Relaxed crystal structures

CuCo7As16O48 (C2/m), relaxed in r2SCAN+U:
{"group": "C2/m", "cell": {"a": 9.599, "b": 16.551, "c": 8.998, "beta": 89.29}, "sites": [["Cu", "2a", 0, 0, 0], ["Co", "2b", 0, 0.5, 0], ["Co", "2c", 0, 0, 0.5], ["Co", "2d", 0, 0.5, 0.5], ["Co", "4e", 0.25, 0.25, 0], ["Co", "4f", 0.25, 0.25, 0.5], ["As", "8j", 0.0035, 0.1658, 0.2489], ["As", "8j", 0.0028, 0.3327, 0.2501], ["As", "8j", 0.2539, 0.083, 0.2517], ["As", "8j", 0.7521, 0.0831, 0.2486], ["O", "4i", 0.1902, 0, 0.141], ["O", "8j", 0.9137, 0.0893, 0.1355], ["O", "4i", 0.684, 0, 0.1372], ["O", "8j", 0.4133, 0.0914, 0.1389], ["O", "8j", 0.4358, 0.2507, 0.1379], ["O", "8j", 0.1628, 0.3407, 0.137], ["O", "8j", 0.1634, 0.1585, 0.1382], ["O", "4i", 0.1811, 0, 0.6392], ["O", "8j", 0.9073, 0.0906, 0.6374], ["O", "4i", 0.6784, 0, 0.6346], ["O", "8j", 0.4073, 0.0915, 0.6384], ["O", "8j", 0.4301, 0.2506, 0.6381], ["O", "8j", 0.1575, 0.3403, 0.6373], ["O", "8j", 0.1571, 0.1584, 0.6402]]}

CuCo7As16O48 (C2/m), relaxed in HSE06:
{"group": "C2/m", "cell": {"a": 9.565, "b": 16.494, "c": 9.035, "beta": 89.25}, "sites": [["Cu", "2a", 0, 0, 0], ["Co", "2b", 0, 0.5, 0], ["Co", "2c", 0, 0, 0.5], ["Co", "2d", 0, 0.5, 0.5], ["Co", "4e", 0.25, 0.25, 0], ["Co", "4f", 0.25, 0.25, 0.5], ["As", "8j", 0.0035, 0.1659, 0.2491], ["As", "8j", 0.0031, 0.3327, 0.2501], ["As", "8j", 0.2541, 0.0831, 0.2518], ["As", "8j", 0.7524, 0.0831, 0.2487], ["O", "4i", 0.1908, 0, 0.1423], ["O", "8j", 0.9138, 0.0895, 0.1371], ["O", "4i", 0.6848, 0, 0.1385], ["O", "8j", 0.4135, 0.0915, 0.1402], ["O", "8j", 0.4364, 0.2506, 0.1392], ["O", "8j", 0.163, 0.3408, 0.1384], ["O", "8j", 0.1635, 0.1584, 0.1395], ["O", "4i", 0.1811, 0, 0.6404], ["O", "8j", 0.9071, 0.0907, 0.6387], ["O", "4i", 0.6785, 0, 0.6359], ["O", "8j", 0.407, 0.0916, 0.6398], ["O", "8j", 0.4302, 0.2506, 0.6394], ["O", "8j", 0.1572, 0.3405, 0.6386], ["O", "8j", 0.1568, 0.1583, 0.6413]]}

Co7PtAs16O48 (C2/m), relaxed in r2SCAN+U:
{"group": "C2/m", "cell": {"a": 9.671, "b": 16.53, "c": 9.079, "beta": 87.72}, "sites": [["Pt", "2a", 0, 0, 0], ["Co", "2b", 0, 0.5, 0], ["Co", "2c", 0, 0, 0.5], ["Co", "2d", 0, 0.5, 0.5], ["Co", "4e", 0.25, 0.25, 0], ["Co", "4f", 0.25, 0.25, 0.5], ["As", "8j", 0.0105, 0.165, 0.2507], ["As", "8j", 0.009, 0.3314, 0.2514], ["As", "8j", 0.2628, 0.083, 0.2568], ["As", "8j", 0.7557, 0.0832, 0.2498], ["O", "4i", 0.2136, 0, 0.1473], ["O", "8j", 0.9194, 0.0903, 0.1351], ["O", "4i", 0.6899, 0, 0.14], ["O", "8j", 0.423, 0.0929, 0.1424], ["O", "8j", 0.4455, 0.2516, 0.1407], ["O", "8j", 0.1705, 0.34, 0.1385], ["O", "8j", 0.172, 0.1575, 0.1413], ["O", "4i", 0.178, 0, 0.6411], ["O", "8j", 0.9039, 0.0894, 0.6372], ["O", "4i", 0.672, 0, 0.6269], ["O", "8j", 0.404, 0.0928, 0.6377], ["O", "8j", 0.4267, 0.2515, 0.6367], ["O", "8j", 0.1537, 0.3392, 0.6354], ["O", "8j", 0.1533, 0.1576, 0.6409]]}

Co7AuAs16O48 (C2/m), relaxed in r2SCAN+U:
{"group": "C2/m", "cell": {"a": 9.637, "b": 16.593, "c": 9.102, "beta": 88.82}, "sites": [["Au", "2a", 0, 0, 0], ["Co", "2b", 0, 0.5, 0], ["Co", "2c", 0, 0, 0.5], ["Co", "2d", 0, 0.5, 0.5], ["Co", "4e", 0.25, 0.25, 0], ["Co", "4f", 0.25, 0.25, 0.5], ["As", "8j", 0.0053, 0.1667, 0.253], ["As", "8j", 0.0046, 0.3325, 0.2507], ["As", "8j", 0.2573, 0.0832, 0.2559], ["As", "8j", 0.7524, 0.0836, 0.2525], ["O", "4i", 0.2032, 0, 0.1468], ["O", "8j", 0.9117, 0.0939, 0.1407], ["O", "4i", 0.6875, 0, 0.1409], ["O", "8j", 0.4166, 0.0918, 0.1419], ["O", "8j", 0.4387, 0.2504, 0.1412], ["O", "8j", 0.1648, 0.3404, 0.1399], ["O", "8j", 0.1654, 0.158, 0.1418], ["O", "4i", 0.1792, 0, 0.6392], ["O", "8j", 0.9067, 0.0902, 0.6371], ["O", "4i", 0.6758, 0, 0.6296], ["O", "8j", 0.4068, 0.0919, 0.6374], ["O", "8j", 0.4292, 0.2503, 0.6367], ["O", "8j", 0.1558, 0.3401, 0.6361], ["O", "8j", 0.1568, 0.159, 0.6367]]}

Co7CrAs16O48 (C2/m), relaxed in r2SCAN+U:
{"group": "C2/m", "cell": {"a": 9.602, "b": 16.568, "c": 9.037, "beta": 89.32}, "sites": [["Cr", "2a", 0, 0, 0], ["Co", "2b", 0, 0.5, 0], ["Co", "2c", 0, 0, 0.5], ["Co", "2d", 0, 0.5, 0.5], ["Co", "4e", 0.25, 0.25, 0], ["Co", "4f", 0.25, 0.25, 0.5], ["As", "8j", 0.003, 0.1662, 0.2506], ["As", "8j", 0.0028, 0.3328, 0.25], ["As", "8j", 0.2541, 0.0832, 0.253], ["As", "8j", 0.7518, 0.0834, 0.2502], ["O", "4i", 0.191, 0, 0.1429], ["O", "8j", 0.9126, 0.0905, 0.1382], ["O", "4i", 0.685, 0, 0.1382], ["O", "8j", 0.4132, 0.0914, 0.1396], ["O", "8j", 0.4356, 0.2505, 0.1388], ["O", "8j", 0.1627, 0.3407, 0.138], ["O", "8j", 0.1628, 0.1584, 0.1393], ["O", "4i", 0.1809, 0, 0.6387], ["O", "8j", 0.9075, 0.0907, 0.637], ["O", "4i", 0.6781, 0, 0.6337], ["O", "8j", 0.4075, 0.0915, 0.6383], ["O", "8j", 0.4303, 0.2503, 0.6379], ["O", "8j", 0.1572, 0.3403, 0.6372], ["O", "8j", 0.1575, 0.1588, 0.6386]]}

Co7RhAs16O48 (C2/m), relaxed in r2SCAN+U:
{"group": "C2/m", "cell": {"a": 9.616, "b": 16.572, "c": 9.019, "beta": 89.16}, "sites": [["Rh", "2a", 0, 0, 0], ["Co", "2b", 0, 0.5, 0], ["Co", "2c", 0, 0, 0.5], ["Co", "2d", 0, 0.5, 0.5], ["Co", "4e", 0.25, 0.25, 0], ["Co", "4f", 0.25, 0.25, 0.5], ["As", "8j", 0.0041, 0.1661, 0.25], ["As", "8j", 0.0033, 0.3326, 0.2502], ["As", "8j", 0.2551, 0.0832, 0.253], ["As", "8j", 0.7519, 0.0833, 0.2495], ["O", "4i", 0.1947, 0, 0.1421], ["O", "8j", 0.9127, 0.091, 0.1359], ["O", "4i", 0.6845, 0, 0.1382], ["O", "8j", 0.4144, 0.0916, 0.1397], ["O", "8j", 0.4366, 0.2505, 0.1387], ["O", "8j", 0.1632, 0.3405, 0.1377], ["O", "8j", 0.1641, 0.1585, 0.1393], ["O", "4i", 0.1802, 0, 0.6399], ["O", "8j", 0.9073, 0.0903, 0.6377], ["O", "4i", 0.6775, 0, 0.6332], ["O", "8j", 0.4071, 0.0917, 0.638], ["O", "8j", 0.4299, 0.2506, 0.6376], ["O", "8j", 0.1569, 0.3402, 0.6368], ["O", "8j", 0.157, 0.1585, 0.6396]]}

Co7IrAs16O48 (C2/m), relaxed in r2SCAN+U:
{"group": "C2/m", "cell": {"a": 9.63, "b": 16.575, "c": 9.02, "beta": 88.95}, "sites": [["Ir", "2a", 0, 0, 0], ["Co", "2b", 0, 0.5, 0], ["Co", "2c", 0, 0, 0.5], ["Co", "2d", 0, 0.5, 0.5], ["Co", "4e", 0.25, 0.25, 0], ["Co", "4f", 0.25, 0.25, 0.5], ["As", "8j", 0.0051, 0.166, 0.25], ["As", "8j", 0.0042, 0.3324, 0.2503], ["As", "8j", 0.2563, 0.0833, 0.2538], ["As", "8j", 0.7522, 0.0833, 0.2493], ["O", "4i", 0.197, 0, 0.1425], ["O", "8j", 0.9137, 0.0909, 0.1347], ["O", "4i", 0.6848, 0, 0.1383], ["O", "8j", 0.4157, 0.0918, 0.1401], ["O", "8j", 0.4378, 0.2507, 0.1389], ["O", "8j", 0.1642, 0.3404, 0.1375], ["O", "8j", 0.1654, 0.1585, 0.1397], ["O", "4i", 0.1796, 0, 0.6406], ["O", "8j", 0.9069, 0.0901, 0.6377], ["O", "4i", 0.6765, 0, 0.6321], ["O", "8j", 0.4066, 0.0919, 0.638], ["O", "8j", 0.4295, 0.2507, 0.6375], ["O", "8j", 0.1564, 0.34, 0.6364], ["O", "8j", 0.1565, 0.1583, 0.6402]]}

Co7AuAs16O48 (C2/m), relaxed in r2SCAN+U:
{"group": "C2/m", "cell": {"a": 9.637, "b": 16.592, "c": 10.214, "beta": 116.97}, "sites": [["Au", "2a", 0, 0, 0], ["Co", "2b", 0, 0.5, 0], ["Co", "4e", 0.25, 0.25, 0], ["Co", "4i", 0.7509, 0, 0.5009], ["Co", "4h", 0, 0.2494, 0.5], ["As", "8j", 0.1319, 0.1668, 0.2528], ["As", "8j", 0.13, 0.3327, 0.2509], ["As", "8j", 0.3852, 0.0832, 0.2557], ["As", "8j", 0.8789, 0.0837, 0.2527], ["O", "4i", 0.2763, 0, 0.1465], ["O", "8j", 0.982, 0.0939, 0.1407], ["O", "4i", 0.7585, 0, 0.1413], ["O", "8j", 0.4876, 0.0919, 0.1417], ["O", "8j", 0.5094, 0.2503, 0.1412], ["O", "8j", 0.2349, 0.3405, 0.1402], ["O", "8j", 0.2363, 0.1581, 0.1415], ["O", "4i", 0.0014, 0, 0.3617], ["O", "8j", 0.2746, 0.0904, 0.3623], ["O", "4i", 0.5095, 0, 0.3694], ["O", "8j", 0.7749, 0.0917, 0.363], ["O", "8j", 0.7524, 0.2501, 0.3632], ["O", "8j", 0.0262, 0.3402, 0.3639], ["O", "8j", 0.0251, 0.1589, 0.3633]]}

Co7AuAs16O48 (C2/m), relaxed in HSE06:
{"group": "C2/m", "cell": {"a": 9.603, "b": 16.526, "c": 9.142, "beta": 88.66}, "sites": [["Au", "2a", 0, 0, 0], ["Co", "2b", 0, 0.5, 0], ["Co", "2c", 0, 0, 0.5], ["Co", "2d", 0, 0.5, 0.5], ["Co", "4e", 0.25, 0.25, 0], ["Co", "4f", 0.25, 0.25, 0.5], ["As", "8j", 0.006, 0.1666, 0.2532], ["As", "8j", 0.0054, 0.3325, 0.251], ["As", "8j", 0.258, 0.0832, 0.256], ["As", "8j", 0.7533, 0.0836, 0.2526], ["O", "4i", 0.2039, 0, 0.1482], ["O", "8j", 0.9131, 0.0935, 0.1424], ["O", "4i", 0.689, 0, 0.1425], ["O", "8j", 0.4174, 0.0919, 0.1433], ["O", "8j", 0.4402, 0.2505, 0.1427], ["O", "8j", 0.1658, 0.3405, 0.1414], ["O", "8j", 0.1663, 0.158, 0.1433], ["O", "4i", 0.1792, 0, 0.6399], ["O", "8j", 0.906, 0.0903, 0.6381], ["O", "4i", 0.6755, 0, 0.6311], ["O", "8j", 0.4062, 0.092, 0.6386], ["O", "8j", 0.429, 0.2503, 0.6378], ["O", "8j", 0.1552, 0.3403, 0.6374], ["O", "8j", 0.1561, 0.1588, 0.638]]}

Co7AuAs16O48 (P1), relaxed in r2SCAN+U:
{"group": "P1", "cell": {"a": 9.665, "b": 9.656, "c": 9.048, "alpha": 89.71, "beta": 90.11, "gamma": 119.84}, "sites": [["Au", "1a", 0.1692, 0.3316, 0.2509], ["Co", "1a", 0.4963, -0.0012, -0.0005], ["Co", "1a", 0.0012, 0.5034, 0.001], ["Co", "1a", 0.5019, 0.5, 0.0004], ["Co", "1a", -0.0001, -0.0016, 0.5009], ["Co", "1a", 0.4994, 0.001, 0.503], ["Co", "1a", -0.002, 0.499, 0.4979], ["Co", "1a", 0.5023, 0.5028, 0.4994], ["As", "1a", -0.0286, -0.0007, 0.014], ["As", "1a", 0.6665, 0.3362, 0.2503], ["As", "1a", 0.1686, 0.8351, 0.2528], ["As", "1a", 0.659, 0.8341, 0.2551], ["As", "1a", 0.3391, 0.1644, 0.2539], ["As", "1a", 0.8211, 0.1636, 0.2522], ["As", "1a", 0.3332, 0.6704, 0.2541], ["As", "1a", 0.8354, 0.6673, 0.2522], ["As", "1a", 0.1695, 0.3356, 0.7467], ["As", "1a", 0.665, 0.3315, 0.7498], ["As", "1a", 0.1657, 0.8317, 0.7473], ["As", "1a", 0.6641, 0.8291, 0.7486], ["As", "1a", 0.3328, 0.1667, 0.7483], ["As", "1a", 0.8352, 0.1704, 0.748], ["As", "1a", 0.3332, 0.6666, 0.7502], ["As", "1a", 0.8342, 0.6632, 0.7456], ["O", "1a", 0.191, 0.0005, 0.142], ["O", "1a", 0.6676, -0.0029, 0.1432], ["O", "1a", 0.1842, 0.5158, 0.1376], ["O", "1a", 0.6851, 0.5052, 0.1388], ["O", "1a", 0.9627, 0.1526, 0.1196], ["O", "1a", 0.5042, 0.1829, 0.1407], ["O", "1a", -0.0004, 0.6869, 0.1388], ["O", "1a", 0.5004, 0.6858, 0.1416], ["O", "1a", 0.8124, 0.8223, 0.1357], ["O", "1a", 0.3184, 0.8207, 0.1413], ["O", "1a", 0.814, 0.3181, 0.1379], ["O", "1a", 0.336, 0.3177, 0.1371], ["O", "1a", 0.8138, -0.0011, 0.3608], ["O", "1a", 0.3223, -0.002, 0.3662], ["O", "1a", 0.818, 0.5017, 0.362], ["O", "1a", 0.339, 0.5294, 0.3779], ["O", "1a", -0.0014, 0.8205, 0.3601], ["O", "1a", 0.5004, 0.8252, 0.3656], ["O", "1a", 0.9819, 0.3117, 0.3617], ["O", "1a", 0.5036, 0.3193, 0.3642], ["O", "1a", 0.183, 0.1647, 0.3656], ["O", "1a", 0.6777, 0.1835, 0.3643], ["O", "1a", 0.18, 0.6846, 0.3644], ["O", "1a", 0.6862, 0.6865, 0.3603], ["O", "1a", 0.1808, -0.0005, 0.6382], ["O", "1a", 0.6857, 0.0004, 0.6411], ["O", "1a", 0.1818, 0.5007, 0.638], ["O", "1a", 0.6814, 0.4988, 0.6366], ["O", "1a", -0.0003, 0.1812, 0.6391], ["O", "1a", 0.4995, 0.1811, 0.6385], ["O", "1a", 0.0002, 0.6798, 0.6321], ["O", "1a", 0.5006, 0.6832, 0.6382], ["O", "1a", 0.8174, 0.8178, 0.6384], ["O", "1a", 0.3185, 0.8178, 0.6383], ["O", "1a", 0.8161, 0.317, 0.6366], ["O", "1a", 0.3193, 0.3192, 0.634], ["O", "1a", 0.8129, -0.0027, 0.8663], ["O", "1a", 0.3154, -0.0011, 0.86], ["O", "1a", 0.8168, 0.4966, 0.8589], ["O", "1a", 0.3191, 0.5008, 0.86], ["O", "1a", -0.0025, 0.8063, 0.8558], ["O", "1a", 0.5001, 0.8167, 0.8609], ["O", "1a", 0.001, 0.3179, 0.8598], ["O", "1a", 0.5005, 0.3167, 0.86], ["O", "1a", 0.1883, 0.1902, 0.8582], ["O", "1a", 0.6829, 0.1811, 0.8605], ["O", "1a", 0.1828, 0.6819, 0.8603], ["O", "1a", 0.6836, 0.681, 0.8604]]}
